Relaxed point defects in In4Sn3O12 (P-1)

Each is one defect in a periodic cell, named by the atoms that it adds and removes. Nearby atoms may have rearranged, and its site needn't be the most stable one. Unless it was free, the lattice is the bulk crystal's, which may come from another functional.

One interstitial Se atom (In24O72SeSn18, charge +3, atomic moments summing to 0.8 μB), loosely relaxed in r2SCAN:
115
Lattice="-7.188 6.1931 -0.0089 2.095 2.4184 -12.0969 -11.3366 -6.1998 -0.0057" pbc="T T T"
O -10.011 -2.311 -11.857
O -7.695 -1.576 -11.755
O -10.974 3.365 -11.774
O -8.803 4.894 -11.699
O -4.902 3.291 -11.588
O -2.766 4.918 -11.626
In -6.763 4.231 -11.47
In -0.782 4.188 -11.472
In -12.812 4.255 -11.542
Sn -10.98 1.397 -11.144
Se -9.246 -0.975 -11.04
Sn -4.768 1.285 -10.964
O -13.016 1.58 -10.979
O -0.525 1.812 -11.012
Sn -5.737 7.403 -10.979
O -6.892 1.408 -10.911
O -4.401 -0.567 -10.207
O -10.938 -0.508 -10.226
O -5.49 5.595 -10.154
O -15.656 2.122 -9.887
In -9.728 4.39 -9.9
O -9.631 2.14 -9.778
In -3.662 4.355 -9.819
O -3.402 2.156 -9.652
O -7.482 3.796 -9.452
O -13.376 3.762 -9.43
O -1.341 3.856 -9.389
Sn -13.754 1.66 -9.097
Sn -7.698 1.8 -9.053
In -8.211 -2.193 -8.985
Sn -1.453 1.846 -9.032
O -5.768 1.313 -8.574
O 0.492 1.368 -8.604
O -8.943 6.044 -8.636
O -14.265 -0.198 -8.545
O -8.15 -0.149 -8.503
O -11.926 1.269 -8.45
In -6.547 5.376 -8.27
In -11.699 -0.845 -8.185
In -5.345 -0.788 -8.248
O -10.719 4.191 -7.996
O -4.692 4.168 -7.94
O -9.922 -2.022 -7.818
O -14.712 2.398 -7.374
In -4.413 2.23 -7.203
In -10.624 2.264 -7.15
O -8.456 2.059 -7.141
O -2.212 2.083 -7.117
In -9.698 -3.995 -7.041
Sn -9.622 5.503 -6.695
O -6.671 -1.284 -6.606
Sn -14.883 -0.772 -6.648
O -4.269 0.159 -6.564
O -7.658 4.819 -6.573
O -12.86 -1.358 -6.515
Sn -8.701 -0.568 -6.529
O -5.356 6.345 -6.492
O -10.53 0.199 -6.423
O -12.172 2.237 -5.578
O -5.959 2.218 -5.619
O -11.125 -4.011 -5.473
O -8.773 -2.424 -5.513
O -9.8 3.719 -5.542
O -3.63 3.694 -5.514
Sn -6.79 -3.088 -5.45
Sn -7.791 3.044 -5.436
Sn -1.622 3.06 -5.401
O -14.256 0.44 -5.104
In -5.809 0.153 -4.959
O -1.864 0.297 -4.986
In -12.061 0.166 -4.85
O -7.979 0.419 -4.942
In -6.902 6.296 -4.873
O -5.643 -1.779 -4.17
O -11.783 -1.802 -4.148
O -6.649 4.368 -4.143
In -9.917 -2.952 -3.828
In -10.958 3.243 -3.844
In -4.813 3.187 -3.835
O -4.511 1.074 -3.614
O -7.435 -3.627 -3.517
O -16.89 1.024 -3.475
O -10.685 1.096 -3.483
O -2.193 2.536 -3.486
O -8.432 2.593 -3.49
Sn -14.908 0.566 -3.127
Sn -2.634 0.582 -3.072
Sn -8.738 0.635 -3.046
O -15.177 -1.44 -2.76
O -8.936 -1.376 -2.77
O -10.015 4.774 -2.656
O -12.983 0.205 -2.58
O -0.698 0.202 -2.479
O -6.833 0.222 -2.393
In -12.816 -2.025 -2.279
In -6.632 -1.988 -2.266
In -7.697 4.191 -2.252
O -10.848 -3.206 -1.9
O -11.998 2.986 -1.949
O -5.833 2.975 -1.903
Sn -10.498 -5.156 -1.43
Sn -11.644 1.119 -1.254
O -15.634 0.731 -1.202
O -3.488 0.879 -1.195
O -9.554 0.756 -1.132
Sn -5.565 1.115 -1.077
In -9.611 -1.614 -0.764
In -15.898 -1.783 -0.701
In -3.52 -1.79 -0.621
O -11.6 -0.915 -0.604
O -13.825 -2.422 -0.506
O -7.626 -2.439 -0.485
O -6.499 5.364 -0.493
O -5.4 -0.909 -0.409
O -8.619 3.731 -0.431

One interstitial Se atom (In24O72SeSn18, charge +5, atomic moments summing to 0.9 μB), loosely relaxed in r2SCAN:
115
Lattice="-7.188 6.1931 -0.0089 2.095 2.4184 -12.0969 -11.3366 -6.1998 -0.0057" pbc="T T T"
O -9.927 -2.597 -11.887
O -4.846 3.369 -11.655
O -2.634 4.791 -11.671
O -8.81 4.915 -11.684
O -10.982 3.364 -11.606
In -5.667 -1.817 -11.512
O -7.994 -0.889 -11.497
In -0.753 3.843 -11.496
In -6.744 4.218 -11.435
O -12.981 1.423 -11.015
O -0.547 1.705 -10.971
Sn -5.713 7.424 -11.017
Sn -4.693 1.385 -10.925
O -6.781 1.754 -10.883
Sn -10.99 1.555 -10.63
O -10.458 -0.44 -10.348
O -4.427 -0.498 -10.187
O -5.421 5.648 -10.165
O -15.721 2.239 -9.864
In -3.622 4.433 -9.851
In -9.703 4.536 -9.834
In -8.503 -1.825 -9.654
O -3.275 2.282 -9.744
O -6.37 -2.387 -9.54
O -9.514 2.328 -9.549
O -7.435 3.93 -9.386
O -1.129 3.872 -9.425
Sn -13.863 1.768 -9.108
Sn -7.578 1.911 -8.981
Sn -1.417 1.871 -8.987
O -11.852 1.357 -8.694
O -14.136 -0.173 -8.592
O -7.917 -0.098 -8.571
O -1.822 -0.08 -8.568
O -5.641 1.424 -8.601
O 0.5 1.374 -8.552
In -5.448 -0.742 -8.273
In -11.654 -0.822 -8.246
In -6.458 5.43 -8.226
O -9.772 -1.96 -7.988
O -10.811 4.236 -7.993
O -4.612 4.237 -7.938
O -14.596 2.114 -7.212
In -10.542 2.306 -7.198
In -9.594 -3.915 -7.127
O -8.372 2.048 -7.081
O -2.238 2.174 -7.142
In -4.405 2.298 -7.138
Sn -8.631 -0.63 -6.682
Sn -9.673 5.517 -6.687
O -6.637 -1.349 -6.627
Sn -14.828 -0.679 -6.643
O -10.487 0.201 -6.595
O -7.652 4.871 -6.562
O -12.809 -1.321 -6.543
O -4.304 0.202 -6.539
O -5.302 6.404 -6.461
O -12.138 2.21 -5.654
O -8.784 -2.462 -5.573
O -5.95 2.215 -5.576
O -9.789 3.738 -5.564
O -11.105 -3.982 -5.514
Sn -6.765 -3.1 -5.474
O -3.619 3.767 -5.488
Sn -1.624 3.049 -5.43
Sn -7.768 3.095 -5.436
In -11.997 0.133 -4.987
In -5.848 0.122 -4.98
O -8.018 0.233 -4.962
O -1.88 0.361 -5.028
O -14.179 0.291 -4.906
In -6.899 6.305 -4.924
O -5.652 -1.814 -4.175
O -11.822 -1.82 -4.123
O -6.629 4.372 -4.131
In -9.938 -2.966 -3.871
In -10.99 3.192 -3.903
In -4.804 3.156 -3.84
O -7.457 -3.611 -3.526
O -4.615 0.99 -3.512
O -10.766 1.051 -3.538
O -8.434 2.495 -3.547
O -2.341 2.513 -3.543
O -16.928 1.05 -3.427
Sn -8.842 0.547 -3.122
Sn -2.676 0.503 -3.131
Sn -14.916 0.642 -3.013
O -9.132 -1.455 -2.686
O -10.007 4.679 -2.742
O -15.22 -1.395 -2.582
O -0.74 0.085 -2.559
In -13.09 -1.964 -2.458
In -6.646 -2.011 -2.262
O -6.993 0.137 -2.35
In -7.734 4.073 -2.293
O -13.059 0.167 -2.244
O -12.031 2.986 -1.964
O -5.824 2.91 -1.926
O -11.139 -3.349 -1.762
Sn -10.6 -5.346 -1.48
O -3.478 0.647 -1.226
Sn -5.568 1.033 -1.176
O -9.72 0.702 -1.13
O -15.795 0.997 -1.108
Sn -11.726 1.214 -1.125
In -3.513 -1.779 -0.68
O -13.626 -2.896 -0.622
In -15.903 -1.977 -0.605
In -9.498 -1.433 -0.615
O -6.433 5.235 -0.518
O -7.623 -2.385 -0.44
O -5.419 -0.946 -0.443
O -8.632 3.712 -0.446
O -11.669 -1.256 -0.211
Se -11.846 -3.104 -0.007
